Relaxed point defects in In2GaAs3 (I-4m2)

Each is one defect in a periodic cell, named by the atoms that it adds and removes. Nearby atoms may have rearranged, and its site needn't be the most stable one. Unless it was free, the lattice is the bulk crystal's, which may come from another functional.

One interstitial In atom (As27Ga9In19, charge +2, atomic moments summing to 0.6 μB), relaxed in r2SCAN:
55
Lattice="12.6224 0 0 0 12.6224 0 6.3112 6.3112 8.9835" pbc="T T T"
Ga 8.343 0.112 0.012
Ga 0.036 4.22 0.014
Ga 8.418 4.223 0.015
In 10.518 10.52 0.003
As 2.131 4.197 1.334
As 6.324 4.198 1.337
As 10.539 4.194 1.331
As 2.154 12.601 1.349
As 10.543 8.324 1.421
As 2.157 8.4 1.351
As 6.293 8.408 1.356
As 6.289 12.6 1.353
As 10.539 12.72 1.437
In 2.103 2.094 2.886
In 6.296 2.096 2.888
In 2.102 6.287 2.899
In 6.296 6.289 2.901
In 2.113 10.498 2.916
In 6.288 10.501 2.928
In 10.523 2.225 3.042
In 10.524 6.18 3.022
In 10.508 10.505 3.123
As 4.202 14.657 4.445
As 8.386 6.349 4.485
As 12.646 6.332 4.49
As 4.202 6.36 4.456
As 4.2 10.506 4.489
As 8.35 10.512 4.535
As 12.677 10.511 4.525
As 8.372 14.683 4.492
As 12.663 14.695 4.497
In 4.194 4.191 5.859
In 8.535 4.211 5.943
In 12.492 4.211 5.96
In 8.408 8.413 6.094
In 12.601 8.411 6.081
In 16.813 8.419 6.063
In 8.408 12.606 6.093
In 12.604 12.605 6.081
In 16.816 12.593 6.05
As 6.405 16.843 7.545
As 10.511 8.439 7.646
As 6.293 8.462 7.631
As 14.715 8.466 7.628
As 6.29 12.596 7.628
As 10.512 12.633 7.643
As 14.723 12.599 7.624
As 14.638 16.851 7.559
As 10.507 16.848 7.65
Ga 10.535 6.345 8.967
Ga 6.414 6.41 8.982
Ga 10.54 10.537 8.981
Ga 14.653 14.647 8.982
Ga 6.424 14.652 8.967
Ga 10.538 14.727 8.967

Ga in place of one As atom (As26Ga10In18, charge -2), loosely relaxed in r2SCAN:
54
Lattice="12.6224 0 0 0 12.6224 0 6.3112 6.3112 8.9835" pbc="T T T"
Ga 0.014 0.015 0.001
Ga 4.245 4.24 0.002
Ga 8.403 4.239 0.003
Ga 12.633 8.427 0.03
Ga 4.281 8.463 0.034
Ga 8.37 8.459 0.089
As 2.126 4.197 1.349
Ga 6.305 8.336 1.28
As 2.121 8.408 1.311
As 10.545 8.406 1.338
As 2.125 12.617 1.347
As 6.32 12.603 1.345
As 10.526 12.611 1.347
As 6.321 4.165 1.378
As 10.531 4.196 1.351
In 6.325 10.364 2.81
In 2.102 2.091 2.942
In 6.299 2.055 2.915
In 10.511 2.087 2.937
In 2.145 6.32 2.918
In 10.518 6.311 2.935
In 6.336 6.368 2.863
In 2.136 10.486 2.928
In 10.515 10.492 2.943
As 4.249 6.283 4.485
As 8.414 6.285 4.498
As 12.65 6.325 4.481
As 4.261 10.534 4.467
As 8.392 10.514 4.479
As 12.644 10.552 4.493
As 4.209 14.714 4.511
As 8.402 14.706 4.501
As 12.618 14.735 4.514
In 8.418 8.408 6.037
In 16.821 8.415 6.014
In 12.623 8.433 6.052
In 8.403 12.573 6.054
In 12.605 12.626 6.114
In 16.782 12.578 6.066
In 8.396 16.824 6.055
In 16.799 16.838 6.062
In 12.613 16.854 6.084
As 6.305 8.43 7.628
As 10.515 8.452 7.635
As 14.738 8.452 7.629
As 6.293 12.641 7.637
As 10.469 12.645 7.642
As 6.293 16.838 7.642
As 10.482 16.872 7.623
As 14.733 16.854 7.64
As 14.732 12.662 7.665
Ga 10.549 6.342 8.968
Ga 14.718 6.339 8.964
Ga 6.327 10.538 8.982

Ga in place of one As atom (As26Ga10In18, charge -1, atomic moments summing to 0.6 μB), relaxed in r2SCAN:
54
Lattice="12.6224 0 0 0 12.6224 0 6.3112 6.3112 8.9835" pbc="T T T"
Ga 0.015 0.022 0.004
Ga 4.215 8.343 0.044
Ga 0.007 8.438 0.01
Ga 8.405 8.428 0.068
As 2.125 4.196 1.346
As 6.327 4.207 1.342
As 10.539 4.202 1.348
As 2.093 8.401 1.329
Ga 6.318 8.409 1.254
As 10.556 8.413 1.333
As 2.127 12.613 1.345
As 10.531 12.613 1.348
As 6.329 12.596 1.362
In 2.098 2.089 2.934
In 6.298 2.08 2.918
In 10.519 2.091 2.929
In 2.103 6.308 2.92
In 6.289 6.326 2.92
In 10.537 6.316 2.915
In 6.34 10.374 2.881
In 2.134 10.494 2.927
In 10.526 10.498 2.937
As 4.205 6.315 4.496
As 8.426 6.335 4.48
As 12.631 6.313 4.503
As 4.249 10.542 4.476
As 8.42 10.53 4.493
As 12.646 10.54 4.492
As 4.208 14.726 4.499
As 8.407 14.733 4.486
As 12.62 14.731 4.51
In 16.82 8.44 6.038
In 8.38 12.605 6.04
In 8.402 16.835 6.049
In 8.419 8.435 6.059
In 12.624 8.432 6.053
In 12.614 12.623 6.095
In 16.8 12.595 6.058
In 12.614 16.835 6.087
In 16.807 16.832 6.062
As 6.307 8.436 7.633
As 10.523 8.416 7.64
As 14.73 8.443 7.636
As 6.295 12.65 7.638
As 10.465 12.604 7.607
As 14.742 12.655 7.64
As 14.732 16.846 7.646
As 6.305 16.856 7.631
As 10.499 16.818 7.652
Ga 10.552 6.308 8.981
Ga 14.726 6.332 8.976
Ga 6.331 10.543 8.98
Ga 10.537 10.526 8.967
Ga 14.743 10.553 8.971

In in place of one As atom (As26Ga9In19, charge -2), loosely relaxed in r2SCAN:
54
Lattice="12.6224 0 0 0 12.6224 0 6.3112 6.3112 8.9835" pbc="T T T"
Ga 4.241 4.242 0.004
Ga 8.407 4.242 0.009
Ga 12.634 8.428 0.023
Ga 8.477 8.488 0.046
In 6.292 8.281 1.258
As 2.087 8.415 1.32
As 10.581 8.411 1.345
As 2.127 12.624 1.344
As 6.322 12.6 1.327
As 10.528 12.614 1.345
As 6.32 4.118 1.372
As 2.126 4.197 1.352
As 10.535 4.197 1.353
In 2.101 2.093 2.949
In 10.509 2.088 2.94
In 6.349 6.238 2.947
In 2.149 6.32 2.912
In 10.534 6.309 2.931
In 6.325 10.42 2.853
In 2.134 10.498 2.93
In 10.527 10.5 2.947
In 6.294 14.645 2.918
As 4.234 6.279 4.5
As 8.448 6.276 4.516
As 12.659 6.331 4.484
As 4.251 10.538 4.473
As 8.406 10.512 4.48
As 12.649 10.571 4.504
As 4.208 14.704 4.516
As 8.397 14.696 4.5
As 12.615 14.743 4.521
In 8.417 8.411 6.037
In 12.626 8.443 6.049
In 16.827 8.42 6.013
In 8.394 12.56 6.048
In 8.389 16.816 6.049
In 12.601 12.644 6.13
In 16.764 12.565 6.073
In 16.802 16.834 6.056
In 12.614 16.86 6.088
As 6.308 8.431 7.627
As 10.515 8.463 7.628
As 14.743 8.464 7.622
As 6.285 12.641 7.634
As 10.447 12.636 7.633
As 6.292 16.838 7.638
As 10.467 16.9 7.604
As 14.746 16.876 7.626
As 14.732 12.667 7.675
Ga 6.326 6.326 8.982
Ga 10.546 6.357 8.962
Ga 14.726 6.355 8.958
Ga 6.329 10.542 8.98
Ga 10.474 14.795 8.954

In in place of one As atom (As26Ga9In19, charge -1, atomic moments summing to 0.6 μB), loosely relaxed in r2SCAN:
54
Lattice="12.6224 0 0 0 12.6224 0 6.3112 6.3112 8.9835" pbc="T T T"
Ga 0.019 0.021 0
Ga 8.51 8.444 0.022
Ga 4.239 12.613 0.001
As 2.122 4.194 1.346
As 6.324 4.182 1.323
As 10.542 4.204 1.348
As 2.055 8.402 1.34
In 6.304 8.373 1.25
As 10.594 8.421 1.339
As 2.126 12.612 1.345
As 10.537 12.616 1.345
As 6.332 12.606 1.355
In 2.1 2.088 2.936
In 6.298 2.077 2.904
In 10.519 2.091 2.929
In 2.088 6.302 2.92
In 10.545 6.316 2.912
In 2.135 10.5 2.928
In 6.343 10.455 2.945
In 10.538 10.509 2.941
In 6.287 6.2 3.006
As 4.177 6.317 4.513
As 8.447 6.33 4.495
As 12.627 6.307 4.515
As 8.441 10.535 4.507
As 12.652 10.549 4.5
As 4.235 10.553 4.491
As 4.213 14.73 4.493
As 8.403 14.739 4.477
As 12.621 14.733 4.508
In 16.819 8.45 6.044
In 8.368 12.613 6.027
In 8.404 16.836 6.046
In 8.421 8.438 6.065
In 12.626 8.435 6.054
In 12.617 12.635 6.101
In 16.796 12.602 6.055
In 12.617 16.826 6.097
In 16.811 16.834 6.055
As 6.307 8.438 7.633
As 10.526 8.408 7.641
As 14.729 8.449 7.641
As 10.447 12.582 7.582
As 6.291 12.653 7.632
As 14.751 12.661 7.634
As 10.488 16.817 7.643
As 6.305 16.858 7.624
As 14.751 16.86 7.632
Ga 14.734 6.336 8.976
Ga 6.332 10.548 8.976
Ga 10.527 10.521 8.961
Ga 14.752 10.564 8.968
Ga 10.409 14.636 8.967
Ga 6.32 14.754 8.982

As in place of one Ga atom (As76Ga24In50, charge +2), relaxed in r2SCAN:
150
Lattice="-10.5187 -10.5187 -8.9835 -10.5187 10.5187 -8.9835 10.5187 -10.5187 -8.9835" pbc="T T T"
In -12.595 -8.353 -23.99
In -8.443 -8.355 -23.992
As -6.315 -12.608 -22.471
As -6.313 -8.431 -22.472
As -10.518 -8.411 -22.421
In -6.315 -10.519 -20.883
In -14.716 -6.317 -20.899
In -10.52 -6.288 -20.87
In -6.324 -6.318 -20.898
As -4.213 -14.719 -19.322
As -8.409 -10.519 -19.304
As -4.208 -10.52 -19.314
As -12.626 -6.31 -19.309
As -8.413 -6.311 -19.309
As -4.213 -6.322 -19.323
As -16.814 -2.12 -19.316
As -12.623 -2.105 -19.309
As -8.418 -2.105 -19.307
As -4.227 -2.121 -19.314
Ga -8.407 -12.625 -17.967
Ga -4.204 -12.621 -17.968
Ga 0.004 -12.622 -17.962
Ga -12.623 -8.409 -17.966
Ga -8.409 -8.411 -17.966
Ga -4.206 -8.417 -17.968
Ga -12.619 -4.207 -17.966
Ga -8.416 -4.207 -17.965
Ga -4.227 -4.229 -17.967
As -0.003 -0.006 -17.967
Ga 0.001 -16.795 -17.904
Ga 0 -4.242 -17.909
As -2.118 -16.813 -16.619
As -6.307 -12.626 -16.625
As -2.102 -12.622 -16.625
As -10.517 -8.409 -16.629
As -6.308 -8.414 -16.624
As -2.103 -8.417 -16.626
As -14.718 -4.213 -16.613
As -10.518 -4.209 -16.619
As -6.319 -4.214 -16.611
As -2.118 -4.226 -16.62
As -18.936 0 -16.595
As -14.738 -0.001 -16.617
As -10.518 0 -16.619
As -6.299 -0.001 -16.615
As -2.102 0 -16.592
In -6.286 -10.52 -15.063
In -6.315 -14.717 -15.035
In -2.104 -14.704 -15.031
In 2.105 -14.705 -15.03
In -2.096 -10.52 -15.046
In 2.099 -10.519 -15.046
In -10.518 -6.316 -15.049
In -6.316 -6.324 -15.035
In -2.105 -6.335 -15.032
In 2.104 -6.333 -15.032
In -2.078 -2.17 -15.007
In 2.075 -2.167 -15.009
In -14.723 -2.109 -15.045
In -10.52 -2.105 -15.043
In -6.317 -2.111 -15.043
In -14.722 2.107 -15.046
In -10.518 2.103 -15.044
In -6.316 2.107 -15.044
As -4.211 -14.731 -13.475
As 0 -14.721 -13.471
As 4.212 -14.731 -13.475
As -8.41 -10.521 -13.512
As -4.201 -10.519 -13.479
As 0.001 -10.519 -13.475
As 4.203 -10.52 -13.478
As -12.608 -6.316 -13.461
As -8.43 -6.315 -13.462
As -4.212 -6.308 -13.475
As -0.001 -6.317 -13.472
As 4.21 -6.309 -13.475
As -12.624 -2.106 -13.475
As -8.417 -2.106 -13.474
As -4.207 -2.09 -13.487
As -12.623 2.101 -13.476
As -8.415 2.101 -13.475
As -4.206 2.087 -13.488
As -0.001 -2.108 -13.438
In -8.354 -12.599 -11.945
In -4.187 -12.624 -11.92
In -0.002 -12.616 -11.903
In 4.183 -12.625 -11.918
In -8.356 -8.445 -11.942
In -4.187 -8.415 -11.919
In -0.002 -8.422 -11.904
In 4.184 -8.416 -11.918
In -12.628 -4.205 -11.905
In -8.411 -4.206 -11.904
In -4.199 -4.205 -11.913
In -0.001 -4.231 -11.887
In 4.196 -4.204 -11.915
In -12.624 -0.002 -11.907
In -8.414 -0.002 -11.906
In -4.205 -0.001 -11.899
In -0.002 -0.001 -11.873
In -12.628 4.2 -11.907
In -8.411 4.2 -11.906
As -10.521 -8.421 -10.354
As -10.52 8.412 -10.361
As -6.297 -8.402 -10.332
As -2.104 -8.413 -10.325
As 2.101 -8.413 -10.325
As 6.293 -8.402 -10.33
As -10.519 -4.221 -10.333
As -6.306 -4.201 -10.337
As -2.107 -4.208 -10.326
As 2.106 -4.209 -10.326
As -10.518 -0.001 -10.331
As -6.31 0 -10.33
As -2.11 0.001 -10.319
As -10.519 4.218 -10.335
As -6.305 4.199 -10.339
Ga -6.275 -10.52 -9.047
Ga -2.103 -10.517 -8.988
Ga 2.105 -10.517 -8.988
Ga 6.277 -10.521 -9.044
Ga -6.292 -6.293 -8.983
Ga -2.1 -6.309 -8.983
Ga 2.104 -6.309 -8.982
Ga 6.292 -6.291 -8.983
Ga -6.307 -2.1 -8.984
Ga -2.104 -2.105 -8.983
Ga -10.515 2.103 -8.979
Ga -6.307 2.103 -8.985
Ga -6.29 6.292 -8.984
As -8.401 -6.295 -7.635
As -4.199 -6.307 -7.629
As 0.001 -6.311 -7.637
As 4.2 -6.306 -7.627
As -8.41 -2.103 -7.641
As -4.206 -2.107 -7.64
As 0.003 -2.11 -7.647
As -8.41 2.103 -7.642
As -4.206 2.107 -7.64
As -8.401 6.295 -7.637
In -4.204 -4.199 -6.053
In 0 -4.206 -6.068
In -4.229 -0.001 -6.079
In 0.002 -0.002 -6.093
In -4.203 4.197 -6.052
As -2.089 -4.209 -4.48
As 2.088 -4.209 -4.481
As -2.107 -0.002 -4.529
In -2.171 -2.08 -2.961
In -2.169 2.073 -2.958

As in place of one In atom (As76Ga25In49, charge +2), relaxed in r2SCAN:
150
Lattice="-10.5187 -10.5187 -8.9835 -10.5187 10.5187 -8.9835 10.5187 -10.5187 -8.9835" pbc="T T T"
In -8.377 -12.58 -24.013
In -8.377 -8.457 -24.014
As -6.289 -12.649 -22.453
As -6.29 -8.387 -22.453
As -10.519 -8.519 -22.355
In -6.305 -10.517 -20.953
As -10.514 -10.519 -20.885
In -14.761 -6.271 -20.895
In -6.277 -6.271 -20.896
In -10.519 -6.301 -20.832
As -8.5 -10.517 -19.388
As -4.191 -14.742 -19.295
As -4.24 -10.518 -19.317
As -12.646 -6.275 -19.323
As -8.39 -6.274 -19.323
As -4.191 -6.296 -19.296
As -16.831 -2.099 -19.314
As -12.622 -2.098 -19.324
As -8.414 -2.097 -19.323
As -4.205 -2.098 -19.314
Ga 0.003 -16.838 -17.961
Ga -4.211 -12.624 -17.974
Ga -12.575 -8.35 -17.98
Ga -4.211 -8.409 -17.973
Ga -8.459 -8.349 -17.979
Ga -16.834 -4.184 -17.951
Ga -12.62 -4.176 -17.959
Ga -8.416 -4.176 -17.959
Ga -4.202 -4.184 -17.952
Ga 0.001 -4.197 -17.961
As -6.34 -12.594 -16.662
As -6.339 -8.439 -16.661
As -2.082 -16.849 -16.588
As -2.107 -12.621 -16.626
As -10.518 -8.402 -16.608
As -2.106 -8.415 -16.625
As -14.724 -4.206 -16.622
As -10.518 -4.192 -16.618
As -6.313 -4.206 -16.621
As -2.085 -4.188 -16.589
As -18.928 0.001 -16.637
As -14.712 0.002 -16.623
As -10.516 0.002 -16.623
As -6.32 0.002 -16.622
As -2.103 0.001 -16.637
In -14.702 -6.322 -15.066
In -6.335 -6.323 -15.066
In -14.702 -2.104 -15.05
In -14.703 2.107 -15.051
In -2.111 -14.722 -15.045
In 2.112 -14.722 -15.045
In -6.319 -10.518 -15.046
In -2.103 -10.519 -15.046
In 2.104 -10.518 -15.046
In -10.518 -6.285 -15.03
In -2.11 -6.316 -15.045
In 2.112 -6.315 -15.045
In -10.517 -2.091 -15.034
In -6.332 -2.105 -15.049
In -2.141 -2.062 -15.031
In -10.518 2.095 -15.035
In -6.332 2.106 -15.049
In -2.141 2.061 -15.031
As 0 -14.77 -13.487
As -4.225 -14.704 -13.499
As 4.225 -14.703 -13.498
As -8.414 -10.518 -13.478
As -4.213 -10.518 -13.488
As 0 -10.519 -13.479
As 4.212 -10.518 -13.487
As -12.622 -6.314 -13.476
As -8.415 -6.314 -13.475
As -4.224 -6.333 -13.499
As 0.001 -6.268 -13.487
As 4.225 -6.333 -13.499
As -12.621 -2.105 -13.466
As -8.415 -2.106 -13.466
As -4.227 -2.131 -13.469
As -12.621 2.106 -13.467
As -8.416 2.106 -13.467
As -4.228 2.131 -13.468
As -0.001 -2.001 -13.374
In -4.212 0 -11.968
In -4.211 -12.615 -11.912
In 0 -12.638 -11.915
In 4.211 -12.614 -11.911
In -8.416 -8.415 -11.908
In -4.212 -8.421 -11.912
In 0 -8.4 -11.916
In 4.212 -8.421 -11.912
In -12.619 -4.212 -11.907
In -8.42 -4.212 -11.906
In -4.242 -4.247 -11.912
In 4.243 -4.246 -11.912
In -12.63 0.001 -11.907
In -8.405 0 -11.907
In -12.619 4.213 -11.908
In -8.419 4.212 -11.907
In 0 -4.218 -11.849
As -2.013 0.002 -10.41
As -10.518 -8.414 -10.329
As -6.313 -8.421 -10.331
As -2.103 -8.418 -10.342
As 2.105 -8.417 -10.341
As 6.315 -8.419 -10.33
As -10.519 -4.217 -10.322
As -6.326 -4.225 -10.313
As -2.128 -4.24 -10.34
As 2.13 -4.241 -10.341
As -10.517 0.001 -10.328
As -6.276 -0.001 -10.333
As -10.518 4.218 -10.323
As -6.326 4.223 -10.312
As -10.518 8.413 -10.33
Ga -10.514 -10.519 -9.001
Ga -6.287 -10.518 -8.992
Ga -2.091 -10.516 -8.993
Ga 2.099 -10.515 -8.992
Ga 6.294 -10.517 -8.991
Ga -6.315 -6.334 -8.968
Ga -2.101 -6.338 -8.977
Ga 2.105 -6.337 -8.977
Ga 6.32 -6.332 -8.966
Ga -2.056 -2.16 -8.999
Ga 2.059 -2.162 -8.998
Ga -10.516 -2.105 -8.986
Ga -6.303 -2.109 -8.991
Ga -10.515 2.109 -8.986
Ga -6.3 2.108 -8.99
As -4.176 -2.077 -7.678
As -4.175 2.08 -7.676
As -8.433 -6.33 -7.605
As -4.204 -6.31 -7.639
As 0.001 -6.323 -7.636
As 4.207 -6.31 -7.639
As -8.408 -2.102 -7.642
As 0 -2.111 -7.625
As -8.408 2.104 -7.642
As -8.434 6.333 -7.605
In -4.183 -4.195 -6.083
In 4.184 -4.194 -6.084
In -4.201 0 -6.063
In 0.001 -4.231 -6.049
In -0.001 0.001 -6.047
As -2.103 -4.204 -4.494
As 2.103 -4.205 -4.493
As -2.107 0 -4.495
In -2.104 -2.103 -2.926
In 2.103 -2.103 -2.926
In -2.103 2.103 -2.925
